Relaxed point defects in TcSi (Pm-3m)

Each is one defect in a periodic cell, named by the atoms that it adds and removes. Nearby atoms may have rearranged, and its site needn't be the most stable one. Unless it was free, the lattice is the bulk crystal's, which may come from another functional.

Ge in place of one Si atom (GeSi31Tc32), relaxed in r2SCAN:
64
Lattice="5.8937 -5.8937 -5.8937 5.8937 5.8937 -5.8937 5.8937 5.8937 5.8937" pbc="T T T"
Tc 8.839 0.001 -8.838
Si 7.371 -1.471 -7.366
Si 7.371 1.476 -7.366
Si 10.318 1.476 -7.365
Tc 5.897 0.008 -5.893
Tc 8.846 0.007 -5.893
Tc 5.896 2.944 -5.894
Tc 8.845 2.944 -5.893
Tc 11.791 2.95 -5.887
Si 4.424 -1.47 -4.419
Si 7.371 -1.456 -4.419
Si 4.424 1.476 -4.419
Si 7.371 1.476 -4.419
Si 10.318 1.476 -4.419
Si 4.424 4.422 -4.419
Si 7.371 4.407 -4.419
Si 10.319 4.422 -4.419
Si 13.265 4.423 -4.419
Tc 2.952 0.002 -2.951
Tc 2.952 2.95 -2.95
Tc 11.791 2.95 -2.951
Tc 2.946 -2.944 -2.945
Tc 5.882 -2.929 -2.93
Tc 5.897 0.008 -2.944
Tc 8.846 0.007 -2.945
Tc 5.897 2.944 -2.944
Tc 8.845 2.944 -2.945
Tc 5.883 5.881 -2.93
Tc 8.86 5.881 -2.93
Tc 11.797 5.895 -2.944
Si 1.478 -1.472 -1.473
Si 4.424 -1.471 -1.472
Si 7.371 -1.471 -1.472
Si 4.425 1.476 -1.472
Si 7.371 1.476 -1.472
Si 10.317 1.476 -1.473
Si 4.424 4.422 -1.472
Si 7.371 4.422 -1.471
Si 10.318 4.423 -1.472
Si 7.371 7.369 -1.456
Si 10.318 7.369 -1.472
Tc 2.966 -0.013 -0.014
Tc 5.903 0.002 0.001
Tc 8.839 0.001 0
Tc 2.966 2.964 -0.014
Tc 5.903 2.95 0.001
Tc 8.839 2.95 0.001
Tc 11.776 2.964 -0.014
Tc 5.897 5.895 0.007
Tc 8.846 5.895 0.007
Tc 8.845 8.844 0.006
Ge 1.477 1.476 1.475
Si 4.44 1.475 1.475
Si 7.371 1.476 1.475
Si 10.303 1.475 1.475
Si 4.424 4.422 1.475
Si 7.371 4.423 1.475
Si 7.371 7.369 1.475
Tc 5.903 2.95 2.949
Tc 5.896 5.895 2.943
Tc 2.965 2.964 2.963
Si 4.424 4.422 4.421
Si 7.371 7.369 4.406
Tc 5.883 5.881 5.881
